Relaxed structures from a DFT study of these cases:
- a C vacancy near the interface of SiO2 on the polar faces of 4H-SiC
- a C vacancy with 4 N in place of 4 Si beside it near the interface of SiO2 on the polar faces of 4H-SiC

They can include metastable forms and reference structures, such as a clean host or a free molecule. Learned potentials proposed many of the starting structures, and made any amorphous part.

A periodic cell (C90H8N4O63Si116, charge -3, net moment 1 μB), relaxed in r2SCAN:
281
Lattice="11.0972 0 0 -0.4268 11.089 0 -0.8096 0.6209 25.9901" pbc="T T T"
C 4.053 4.652 0.486
C 4.924 1.652 0.63
C 3.163 7.646 0.616
C 7.952 1.058 0.73
C 1.876 2.399 0.739
C 0.964 5.313 0.718
C 6.152 6.878 0.688
C 8.268 9.043 0.694
C 2.309 10.582 0.747
C 10.843 0.124 0.757
C 9.998 3.07 0.769
C 7.019 3.906 0.767
C 9.172 6.08 0.805
C 0.173 8.306 0.79
C 5.295 9.832 0.771
Si 3.615 2.917 1.217
Si 2.749 5.872 1.164
Si 6.584 2.19 1.348
Si 5.723 5.147 1.295
Si 7.844 7.337 1.35
Si 4.871 8.101 1.33
Si 1.886 8.837 1.335
Si 7.024 10.337 1.274
Si 1.447 0.685 1.379
Si 0.592 3.587 1.378
Si 8.723 4.331 1.387
Si -0.235 6.6 1.426
Si 9.973 9.516 1.378
Si 4.028 11.063 1.357
Si 9.628 1.381 1.494
C 3.604 2.92 3.138
C 2.738 5.865 3.101
C 6.579 2.168 3.224
C 0.598 3.623 3.244
C 5.714 5.126 3.185
C 7.864 7.332 3.225
C 4.869 8.092 3.203
C 1.896 8.826 3.214
C 7.028 10.324 3.183
C 4.026 11.059 3.228
C 1.459 0.687 3.252
C 9.587 1.403 3.323
C 8.72 4.366 3.253
C -0.237 6.59 3.271
C 9.991 9.539 3.252
Si 5.29 3.398 3.842
Si 2.317 4.15 3.8
Si 4.433 6.358 3.808
Si 1.482 7.092 3.837
Si 6.581 8.588 3.836
Si 6.168 0.444 3.85
Si 3.175 1.203 3.856
Si 0.194 1.91 3.917
Si 8.282 2.642 3.896
Si 10.429 4.862 3.883
Si 7.424 5.605 3.854
Si 9.57 7.821 3.888
Si 3.598 9.327 3.857
Si 0.614 10.045 3.88
Si 8.715 10.768 3.901
C 6.175 0.43 5.73
C 5.281 3.384 5.742
C 2.312 4.154 5.685
C 7.424 5.605 5.735
C 4.437 6.355 5.702
C 1.474 7.104 5.721
C 6.581 8.578 5.73
C 3.604 9.321 5.738
C 3.181 1.206 5.752
C 0.184 1.907 5.793
C 8.283 2.635 5.772
C 10.417 4.869 5.752
C 9.57 7.826 5.763
C 0.615 10.049 5.765
C 8.717 10.765 5.777
Si 5.708 5.113 6.348
Si 1.488 0.687 6.405
Si 9.562 1.398 6.418
Si 6.566 2.146 6.389
Si 3.569 2.936 6.379
Si 0.617 3.652 6.369
Si 8.705 4.365 6.375
Si 2.734 5.868 6.357
Si -0.23 6.598 6.366
Si 7.851 7.336 6.367
Si 4.873 8.075 6.362
Si 1.909 8.826 6.385
Si 10.008 9.549 6.409
Si 7.011 10.292 6.411
Si 4.044 11.053 6.366
N 3.415 3.086 8.12
C 0.609 3.654 8.231
C 8.691 4.33 8.24
C 5.673 5.088 8.215
C 2.725 5.882 8.237
C -0.227 6.61 8.233
C 7.845 7.331 8.235
C 4.881 8.057 8.239
C 4.171 11.122 8.248
C 1.533 0.72 8.283
C 9.567 1.381 8.297
C 6.481 2.037 8.291
C 1.945 8.853 8.262
C 10.027 9.562 8.288
C 7.028 10.283 8.304
C 5.282 1.267 8.71
Si 6.926 3.834 8.835
Si 3.961 4.597 8.835
Si 9.143 6.114 8.827
Si 1.941 2.473 8.868
Si 10.027 3.104 8.852
Si 1.032 5.367 8.891
Si 6.133 6.812 8.888
Si 3.186 7.579 8.907
Si 0.222 8.338 8.9
Si 8.299 9.055 8.914
Si 5.317 9.778 8.917
Si 2.437 10.598 8.902
Si -0.61 11.299 8.934
Si 7.829 0.925 9.011
N 7.053 4.082 10.533
C 10.065 3.1 10.699
C 3.933 4.435 10.731
C 9.169 6.137 10.67
C 2.115 2.557 10.771
C 1.038 5.356 10.793
C 6.117 6.793 10.773
C 3.187 7.517 10.806
C 0.216 8.324 10.78
C 8.256 9.079 10.799
C 5.133 9.819 10.823
C 2.598 10.498 10.797
C -0.516 11.312 10.812
C 7.846 0.998 10.992
N 3.516 3.03 11.065
Si 8.712 4.361 11.063
N 4.031 10.799 11.163
Si 5.743 4.974 11.322
Si 1.739 0.741 11.44
Si 0.652 3.63 11.445
Si 2.759 5.783 11.437
Si -0.246 6.581 11.386
Si 7.852 7.291 11.384
Si 1.952 8.8 11.422
Si 10.04 9.578 11.396
Si 9.661 1.425 11.487
Si 4.867 8.041 11.474
Si 6.905 10.294 11.482
C 6.787 1.658 11.805
C 8.723 4.287 12.782
C 6.684 2.052 13.224
C 5.822 4.985 13.189
C 1.559 0.666 13.298
C 2.79 5.797 13.338
C -0.271 6.512 13.279
C 7.902 7.23 13.278
C 1.9 8.765 13.295
C 10.032 9.537 13.256
C 7.023 10.213 13.349
C 9.632 1.416 13.43
C 0.588 3.596 13.391
C 4.92 7.995 13.413
C 4.034 10.91 13.733
Si 10.209 4.758 13.801
Si 7.631 5.38 13.76
Si 9.606 7.785 13.828
Si 8.379 2.825 13.863
C 3.594 2.885 13.859
Si 5.34 3.296 13.884
Si 4.562 6.215 13.869
Si 1.45 7.034 13.883
Si 0.651 10.027 13.87
Si 8.737 10.746 13.915
Si 6.149 0.34 13.977
Si 0.273 1.842 13.983
Si 6.656 8.473 13.966
Si 3.243 1.121 14.11
Si 2.293 4.118 14.079
Si 3.577 9.204 14.072
C 8.765 4.401 15.104
H 1.294 7.101 15.335
O 5.805 3.562 15.514
O 4.815 6.038 15.502
O 9.546 7.913 15.468
O 0.621 10.155 15.532
O 6.343 0.546 15.594
O 6.998 8.52 15.615
O 8.75 10.489 15.558
O 0.402 1.612 15.666
O 1.832 4.551 15.662
O 3.28 8.778 15.674
O 2.922 0.926 15.753
Si 8.501 8.98 16.111
Si 1.477 0.474 16.248
H 8.761 4.455 16.19
Si 5.243 4.763 16.422
Si 6.272 0.796 17.149
H 10.394 1.723 17.059
Si 2.428 5.045 17.066
Si 3.086 8.168 17.141
O 2.531 6.651 17.212
O 3.894 4.363 17.252
O 7.434 1.872 17.447
O 6.255 5.209 17.62
O 4.897 1.468 17.726
O 8.79 8.949 17.69
O 4.556 8.193 17.812
O 10.035 1.543 17.946
O 6.088 10.443 17.891
O 1.119 11.416 17.867
O 2.083 9.023 18.109
O 1.561 4.521 18.344
Si 8.656 2.185 18.424
O 8.806 3.801 18.573
Si 5.596 9.087 18.629
O 8.98 6.504 18.754
Si 8.405 8.012 18.936
Si 1.475 10.261 18.95
O 6.796 8.076 19.03
Si 4.551 2.198 19.128
Si 5.86 5.026 19.202
O 2.98 2.532 19.34
O 5.437 3.49 19.453
Si 8.701 5.101 19.521
H 4.813 5.942 19.647
Si 1.892 3.668 19.674
O 0.085 9.956 19.715
O 8.232 1.473 19.821
O 4.898 9.539 20.008
O 7.197 5.236 20.107
O 0.506 3.02 20.226
O 2.526 10.635 20.162
O 4.998 1.139 20.265
O 9.012 8.627 20.296
O 9.761 4.895 20.726
Si 4.077 10.751 20.66
O 2.443 4.629 20.9
Si 10.086 9.69 20.856
Si 8.697 1.179 21.323
Si -0.525 3.627 21.332
O 9.283 11.001 21.367
O 9.537 2.49 21.789
O 1.051 6.7 21.752
O -0.257 9.017 22.121
O 7.357 0.942 22.226
Si 1.662 5.252 22.181
O 4.521 10.679 22.223
O 0.419 4.234 22.525
Si 0.194 7.625 22.771
Si 5.617 11.537 23.068
O 9.96 6.787 23.198
O 2.542 5.535 23.505
O 5.209 1.589 23.817
O 1.15 7.907 24.05
O 8.825 4.463 24.079
O 4.11 3.717 24.204
O 2.618 1.595 24.348
O 9.757 2.045 24.326
O 5.081 6.011 24.294
O 3.933 8.203 24.259
O 6.67 8.268 24.265
O 2.364 10.127 24.315
O 8.696 10.396 24.323
O 6.15 10.669 24.308
O -0.01 11.257 24.324
Si 9.577 5.876 24.471
Si 3.684 5.192 24.61
Si 4.067 2.223 24.746
Si 5.317 7.532 24.819
Si 2.438 8.577 24.769
Si 7.308 9.689 24.84
Si 1.491 11.337 24.902
Si 9.626 11.639 24.895
Si 8.782 3.135 25.046
O 7.427 2.162 25.311
O -0.104 5.674 25.274
O 8.529 6.763 25.34
H 0.979 3.028 25.635
H 6.245 4.514 25.664
H -0.661 8.884 25.685
H 4.454 10.466 25.67

A periodic cell (C90H8N4O63Si116, charge -3, net moment 1 μB), relaxed in r2SCAN:
281
Lattice="11.0972 0 0 -0.4268 11.089 0 -0.8096 0.6209 25.9901" pbc="T T T"
C 4.033 4.653 0.519
C 3.142 7.648 0.642
C 4.915 1.649 0.657
C 0.947 5.322 0.749
C 6.129 6.883 0.721
C 8.248 9.052 0.717
C 10.824 0.136 0.779
C 7.933 1.066 0.758
C 1.857 2.402 0.774
C 9.986 3.075 0.799
C 7.004 3.914 0.797
C 9.159 6.091 0.83
C 0.158 8.312 0.821
C 5.278 9.837 0.801
C 2.292 10.585 0.777
Si 2.727 5.875 1.202
Si 3.599 2.915 1.256
Si 5.708 5.149 1.329
Si 7.006 10.344 1.305
Si 1.433 0.684 1.412
Si 6.57 2.2 1.382
Si 0.578 3.599 1.413
Si 8.708 4.342 1.417
Si 7.826 7.343 1.381
Si 4.85 8.107 1.365
Si 1.869 8.841 1.374
Si 9.957 9.523 1.407
Si 4.01 11.065 1.394
Si 9.605 1.389 1.523
Si -0.249 6.608 1.464
C 2.724 5.869 3.142
C 3.588 2.923 3.17
C 5.694 5.133 3.219
C 4.85 8.096 3.238
C 7.009 10.334 3.211
C 1.441 0.69 3.282
C 9.573 1.409 3.348
C 6.563 2.178 3.258
C 0.585 3.628 3.278
C 8.704 4.379 3.279
C -0.245 6.596 3.308
C 7.847 7.34 3.254
C 1.882 8.828 3.253
C 9.973 9.544 3.278
C 4.008 11.064 3.263
Si 2.307 4.152 3.85
Si 6.149 0.455 3.898
Si 3.157 1.211 3.897
Si 8.27 2.653 3.929
Si 5.268 3.407 3.886
Si 10.413 4.867 3.923
Si 7.404 5.613 3.892
Si 4.419 6.366 3.869
Si 1.474 7.096 3.895
Si 9.555 7.826 3.922
Si 6.563 8.594 3.877
Si 3.583 9.334 3.907
Si 0.595 10.047 3.918
Si 8.699 10.773 3.939
Si 0.179 1.913 3.965
C 2.302 4.157 5.734
C 6.16 0.443 5.77
C 3.159 1.216 5.785
C 0.169 1.908 5.828
C 8.267 2.648 5.793
C 5.256 3.398 5.777
C 10.403 4.874 5.783
C 7.399 5.609 5.771
C 4.423 6.373 5.762
C 1.475 7.101 5.785
C 9.557 7.826 5.79
C 6.564 8.587 5.763
C 3.59 9.341 5.787
C 0.601 10.046 5.797
C 8.699 10.771 5.806
Si 6.549 2.164 6.428
Si 0.601 3.653 6.414
Si 8.69 4.372 6.41
Si 5.68 5.121 6.416
Si 2.739 5.856 6.442
Si -0.241 6.598 6.41
Si 7.835 7.34 6.4
Si 4.861 8.103 6.437
Si 1.901 8.834 6.448
Si 9.989 9.551 6.442
Si 4.029 11.079 6.426
Si 1.47 0.681 6.456
Si 9.541 1.406 6.461
Si 3.551 2.934 6.454
Si 6.995 10.295 6.458
N 3.41 3.028 8.195
C 1.51 0.682 8.32
C 9.529 1.382 8.316
C 6.486 2.088 8.294
C 0.594 3.653 8.257
C 8.675 4.342 8.264
C 5.646 5.089 8.288
C 2.748 5.84 8.338
C -0.231 6.606 8.269
C 7.837 7.323 8.257
C 4.875 8.107 8.315
C 1.943 8.859 8.329
C 10.008 9.549 8.308
C 7.025 10.26 8.336
C 4.139 11.168 8.284
Si 10.003 3.1 8.876
Si 6.919 3.847 8.881
Si 1.028 5.35 8.937
Si 9.135 6.109 8.859
Si 6.122 6.842 8.916
Si 0.207 8.338 8.931
Si 8.287 9.043 8.931
Si 7.728 0.911 9.036
C 5.542 1.064 8.97
Si 1.889 2.434 8.957
Si 3.967 4.484 9.003
Si 3.19 7.57 8.957
Si 5.292 9.914 9.029
Si 2.456 10.625 8.992
Si -0.664 11.296 8.961
N 7.017 4.125 10.582
C 1.765 2.389 10.729
C 9.983 3.133 10.711
C 9.155 6.135 10.699
C 1.033 5.337 10.831
C 6.154 6.876 10.79
C 3.171 7.5 10.848
C 0.179 8.316 10.808
C 8.237 9.062 10.818
C -0.665 11.27 10.831
C 2.519 10.497 10.916
C 7.776 0.888 10.967
C 4.088 4.472 11.007
C 5.086 9.81 10.969
Si 8.671 4.354 11.118
Si 1.537 0.734 11.374
Si 0.614 3.582 11.414
Si 5.806 5.126 11.375
Si -0.258 6.565 11.403
Si 7.87 7.312 11.405
Si 1.908 8.779 11.43
Si 9.984 9.573 11.408
Si 9.529 1.511 11.517
Si 2.764 5.761 11.481
Si 4.851 8.03 11.497
Si 6.888 10.247 11.484
N 3.939 10.664 11.597
C 7.502 1.961 11.909
N 4.324 3.239 11.938
C 8.729 4.386 12.839
C 3.995 10.906 13.133
C 1.474 0.672 13.228
C 6.748 2.06 13.174
C 5.901 5.133 13.23
C -0.276 6.542 13.307
C 7.916 7.289 13.306
C 1.871 8.77 13.301
C 10.014 9.565 13.281
C 3.575 2.969 13.364
C 0.562 3.629 13.392
C 2.783 5.846 13.374
C 4.916 8.017 13.441
C 7.016 10.245 13.356
C 9.634 1.458 13.499
Si 5.373 3.381 13.537
Si 3.185 1.166 13.735
Si 6.125 0.391 13.813
Si 10.211 4.801 13.844
Si 7.661 5.462 13.836
Si 9.61 7.823 13.847
Si 0.631 10.051 13.85
Si 8.394 2.9 13.85
Si 4.573 6.244 13.905
Si 1.426 7.055 13.906
Si 8.735 10.791 13.936
Si 0.271 1.882 13.984
Si 2.256 4.171 13.993
Si 6.66 8.505 13.985
Si 3.548 9.185 14.005
C 8.778 4.442 15.165
O 5.638 3.48 15.328
O 5.935 0.445 15.448
O 3.075 0.994 15.413
H 1.271 7.129 15.36
O 4.8 6.024 15.53
O 9.564 7.952 15.488
O 0.724 10.213 15.506
O 1.976 4.425 15.634
O 7.002 8.545 15.634
O 8.724 10.529 15.579
O 0.545 1.671 15.663
O 3.341 8.905 15.653
Si 1.673 0.544 16.12
Si 8.508 9.01 16.117
H 8.792 4.489 16.25
Si 5.256 4.669 16.322
Si 6.172 0.736 17.003
H 10.435 1.642 17.029
Si 2.501 5.021 17.035
O 2.567 6.637 17.098
Si 3.104 8.167 17.079
O 7.427 1.735 17.237
O 3.953 4.332 17.269
O 6.326 5.068 17.497
O 4.866 1.442 17.685
O 8.82 8.973 17.689
O 6.042 10.397 17.75
O 1.396 11.461 17.739
O 4.549 8.156 17.8
O 10.009 1.46 17.884
O 2.064 8.979 18.043
Si 8.598 2.09 18.293
O 1.613 4.537 18.317
O 8.746 3.709 18.475
O 8.986 6.446 18.635
Si 5.623 9.058 18.564
Si 8.444 7.961 18.876
Si 1.537 10.274 18.856
O 6.833 8.058 18.965
Si 4.567 2.173 19.099
Si 5.885 4.967 19.075
O 3.008 2.535 19.336
O 5.489 3.439 19.408
Si 8.693 5.037 19.399
H 4.832 5.899 19.471
Si 1.915 3.671 19.649
O 0.113 10.053 19.607
O 8.158 1.407 19.709
O 7.203 5.221 19.999
O 4.989 9.541 19.966
O 2.582 10.578 20.092
O 5.018 1.116 20.231
O 0.527 2.996 20.163
O 9.121 8.533 20.223
O 9.756 4.836 20.605
Si 4.12 10.72 20.616
Si -0.968 9.678 20.751
O 2.433 4.617 20.9
Si 8.658 1.13 21.213
Si -0.538 3.582 21.247
O 9.241 10.943 21.247
O 9.521 2.431 21.679
O 1.042 6.675 21.76
O -0.201 9.023 22.03
O 7.343 0.914 22.167
Si 1.63 5.218 22.18
O 4.524 10.654 22.191
O 0.37 4.2 22.467
Si 0.195 7.642 22.749
Si 5.611 11.526 23.041
O 9.957 6.819 23.213
O 2.494 5.47 23.527
O 5.189 1.571 23.797
O 1.143 7.93 24.035
O 8.814 4.488 24.114
O 4.131 3.717 24.25
O 9.723 2.056 24.328
O 5.037 6.024 24.317
O 3.914 8.222 24.287
O 6.646 8.272 24.302
O 2.348 10.142 24.349
O 6.151 10.679 24.294
O -0.024 11.284 24.348
O 2.611 1.607 24.38
O 8.69 10.399 24.351
Si 9.573 5.906 24.491
Si 3.655 5.183 24.634
Si 4.075 2.214 24.764
Si 2.417 8.588 24.791
Si 5.289 7.539 24.851
Si 7.293 9.697 24.86
Si 1.475 11.352 24.932
Si 9.606 11.656 24.913
Si 8.767 3.15 25.07
O 7.406 2.177 25.341
O -0.112 5.698 25.3
O 8.528 6.793 25.366
H 0.961 3.031 25.67
H 6.222 4.521 25.693
H -0.671 8.888 25.715
H 4.437 10.471 25.698

A periodic cell (C90H8N4O63Si116, charge -3, net moment 1 μB), relaxed in r2SCAN:
281
Lattice="11.0972 0 0 -0.4268 11.089 0 -0.8096 0.6209 25.9901" pbc="T T T"
C 4.043 4.67 0.5
C 4.924 1.665 0.641
C 3.152 7.667 0.625
C 7.942 1.079 0.745
C 0.953 5.337 0.73
C 6.139 6.901 0.701
C 8.259 9.068 0.704
C 10.834 0.152 0.766
C 1.866 2.419 0.755
C 9.992 3.089 0.783
C 7.015 3.93 0.777
C 9.167 6.107 0.814
C 0.167 8.331 0.805
C 5.289 9.855 0.785
C 2.302 10.603 0.759
Si 3.609 2.931 1.234
Si 2.736 5.893 1.178
Si 5.72 5.167 1.306
Si 4.86 8.127 1.345
Si 7.017 10.36 1.291
Si 1.443 0.702 1.395
Si 6.581 2.215 1.363
Si 0.585 3.614 1.393
Si 8.718 4.357 1.4
Si -0.242 6.625 1.443
Si 7.836 7.361 1.364
Si 1.88 8.862 1.356
Si 9.967 9.541 1.394
Si 4.02 11.082 1.376
Si 9.615 1.404 1.509
C 3.599 2.942 3.148
C 2.733 5.892 3.117
C 6.576 2.195 3.238
C 5.708 5.154 3.194
C 7.858 7.361 3.237
C 4.862 8.118 3.219
C 1.893 8.854 3.235
C 7.021 10.352 3.197
C 4.02 11.082 3.246
C 1.453 0.711 3.267
C 9.585 1.426 3.335
C 0.593 3.646 3.258
C 8.716 4.396 3.262
C -0.238 6.616 3.288
C 9.985 9.565 3.267
Si 2.315 4.174 3.817
Si 4.432 6.389 3.84
Si 6.161 0.472 3.882
Si 3.17 1.228 3.876
Si 8.283 2.67 3.914
Si 5.283 3.428 3.854
Si 10.425 4.887 3.903
Si 7.42 5.634 3.87
Si 1.48 7.124 3.866
Si 9.565 7.847 3.908
Si 6.575 8.614 3.864
Si 3.595 9.355 3.892
Si 0.607 10.071 3.906
Si 8.71 10.793 3.93
Si 0.19 1.932 3.95
C 5.276 3.422 5.738
C 2.31 4.186 5.697
C 7.423 5.631 5.747
C 4.437 6.398 5.73
C 1.478 7.138 5.75
C 6.174 0.46 5.753
C 3.177 1.236 5.767
C 0.18 1.929 5.817
C 8.282 2.666 5.778
C 10.419 4.897 5.766
C 9.569 7.851 5.778
C 6.578 8.608 5.751
C 3.605 9.364 5.776
C 0.615 10.077 5.79
C 8.711 10.791 5.798
Si 1.487 0.712 6.442
Si 6.562 2.181 6.403
Si 3.571 2.964 6.39
Si 0.615 3.674 6.387
Si 8.707 4.389 6.393
Si 5.705 5.148 6.368
Si 2.739 5.899 6.382
Si -0.23 6.625 6.387
Si 7.848 7.363 6.391
Si 4.878 8.123 6.424
Si 1.914 8.863 6.432
Si 10.001 9.575 6.436
Si 4.051 11.099 6.421
Si 9.548 1.421 6.464
Si 7.008 10.316 6.459
N 3.434 3.087 8.128
C 0.613 3.671 8.244
C 8.699 4.353 8.249
C 5.68 5.117 8.229
C -0.22 6.63 8.247
C 1.54 0.727 8.326
C 9.541 1.39 8.32
C 6.488 2.12 8.253
C 2.735 5.899 8.258
C 7.85 7.342 8.25
C 4.893 8.117 8.306
C 1.958 8.893 8.316
C 10.026 9.573 8.304
C 7.034 10.274 8.331
C 4.171 11.181 8.287
Si 6.937 3.849 8.848
Si 3.975 4.601 8.843
Si 9.147 6.126 8.841
Si -0.216 0.23 8.941
Si 1.948 2.487 8.87
Si 10.02 3.098 8.862
Si 1.037 5.383 8.904
Si 6.135 6.843 8.909
Si 3.203 7.603 8.937
Si 0.223 8.359 8.921
Si 8.295 9.065 8.945
C 5.575 1.092 8.955
Si 5.318 9.91 9.034
Si 2.49 10.643 8.994
Si 7.651 0.92 9.108
N 7.058 4.074 10.547
C 10.083 3.108 10.71
C 3.941 4.421 10.743
C 9.171 6.127 10.68
C 2.106 2.559 10.774
C 1.046 5.364 10.802
C 6.123 6.779 10.792
C 3.193 7.519 10.831
C 0.201 8.319 10.794
C 8.245 9.062 10.819
C -0.549 11.311 10.817
C 2.563 10.498 10.927
C 7.889 0.993 11.027
C 5.131 9.825 10.977
N 3.514 3.013 11.074
Si 8.716 4.352 11.071
Si 5.76 4.961 11.339
Si 1.669 0.737 11.425
Si 0.652 3.642 11.444
Si 2.765 5.781 11.443
Si -0.252 6.577 11.39
Si 7.86 7.293 11.393
Si 1.926 8.778 11.437
Si 10.007 9.57 11.401
Si 9.646 1.442 11.498
Si 4.887 8.025 11.497
Si 6.894 10.375 11.563
N 3.934 10.566 11.642
C 6.751 1.329 12.02
C 8.742 4.286 12.789
C 5.831 4.981 13.21
C 4.012 10.856 13.171
C 1.533 0.656 13.266
C 2.801 5.783 13.345
C -0.265 6.503 13.284
C 7.913 7.212 13.291
C 1.888 8.735 13.301
C 10.033 9.529 13.264
C 6.734 2.099 13.356
C 0.606 3.593 13.388
C 4.937 7.973 13.428
C 7.076 10.163 13.404
C 9.649 1.418 13.47
Si 6.168 0.356 13.733
C 3.619 2.866 13.836
Si 10.221 4.754 13.804
Si 7.647 5.374 13.766
Si 9.612 7.776 13.832
Si 3.247 1.1 13.925
Si 8.397 2.836 13.882
Si 5.378 3.293 13.925
Si 4.572 6.202 13.877
Si 1.447 7.006 13.887
Si 0.639 10.005 13.857
Si 8.748 10.738 13.949
Si 0.294 1.845 13.988
Si 6.683 8.453 13.996
Si 3.574 9.151 14.012
Si 2.309 4.099 14.072
C 8.777 4.395 15.111
H 1.298 7.086 15.338
O 5.483 11.401 15.436
O 3.069 0.676 15.546
O 4.8 6.05 15.515
O 9.573 7.904 15.472
O 0.611 10.132 15.518
O 5.785 3.576 15.563
O 7.021 8.472 15.648
O 3.342 8.845 15.65
O 8.763 10.48 15.597
O 0.563 1.626 15.661
O 1.854 4.516 15.661
Si 8.521 8.96 16.122
Si 1.603 0.429 16.17
H 8.776 4.455 16.197
Si 5.235 4.794 16.448
Si 6.158 0.659 16.966
H 10.432 1.665 17.043
Si 2.423 5.045 17.062
Si 3.106 8.158 17.094
O 7.428 1.654 17.204
O 2.505 6.656 17.15
O 3.893 4.388 17.284
O 6.238 5.26 17.642
O 4.874 1.408 17.667
O 8.815 8.908 17.699
O 4.556 8.098 17.803
O 6.032 10.354 17.785
O 1.265 11.426 17.795
O 10.006 1.494 17.899
O 2.107 9.009 18.066
Si 8.559 2.063 18.274
O 1.565 4.523 18.349
O 8.642 3.689 18.455
O 8.94 6.4 18.65
Si 5.6 9.021 18.587
Si 8.42 7.92 18.898
Si 1.509 10.255 18.898
O 6.815 8.041 19.024
Si 4.58 2.145 19.07
Si 5.859 4.982 19.213
O 3.023 2.525 19.306
O 5.502 3.417 19.372
Si 8.664 4.991 19.414
O 0.092 9.974 19.631
O 8.141 1.383 19.7
Si 1.918 3.636 19.653
H 4.794 5.843 19.724
O 4.914 9.499 19.97
O 7.207 5.181 20.103
O 2.538 10.597 20.137
O 5.016 1.093 20.217
O 0.557 2.926 20.189
O 9.107 8.473 20.249
O 9.779 4.771 20.566
Si 4.092 10.71 20.62
Si -0.995 9.631 20.769
O 2.435 4.584 20.905
Si 8.647 1.103 21.198
Si -0.525 3.532 21.242
O 9.209 10.902 21.24
O 9.526 2.389 21.675
O 1.043 6.659 21.754
O -0.216 9.012 22.056
O 7.336 0.905 22.159
Si 1.625 5.196 22.172
O 4.515 10.65 22.192
O 0.364 4.181 22.463
Si 0.203 7.626 22.747
Si 5.605 11.523 23.03
O 9.961 6.806 23.198
O 2.49 5.457 23.52
O 5.193 1.577 23.784
O 1.158 7.918 24.028
O 8.804 4.495 24.102
O 4.159 3.731 24.24
O 9.733 2.073 24.318
O 5.039 6.044 24.296
O 3.924 8.245 24.271
O 6.659 8.285 24.285
O 2.342 10.152 24.327
O 8.695 10.417 24.337
O 6.15 10.688 24.291
O -0.018 11.302 24.333
O 2.619 1.625 24.365
Si 9.571 5.906 24.478
Si 3.663 5.193 24.616
Si 4.085 2.227 24.748
Si 5.298 7.557 24.831
Si 2.424 8.601 24.772
Si 7.3 9.712 24.846
Si 1.481 11.369 24.913
Si 9.613 11.672 24.898
Si 8.769 3.16 25.056
O 7.412 2.184 25.328
O -0.112 5.699 25.286
O 8.533 6.803 25.35
H 0.967 3.046 25.651
H 6.235 4.536 25.674
H -0.664 8.91 25.7
H 4.45 10.491 25.683
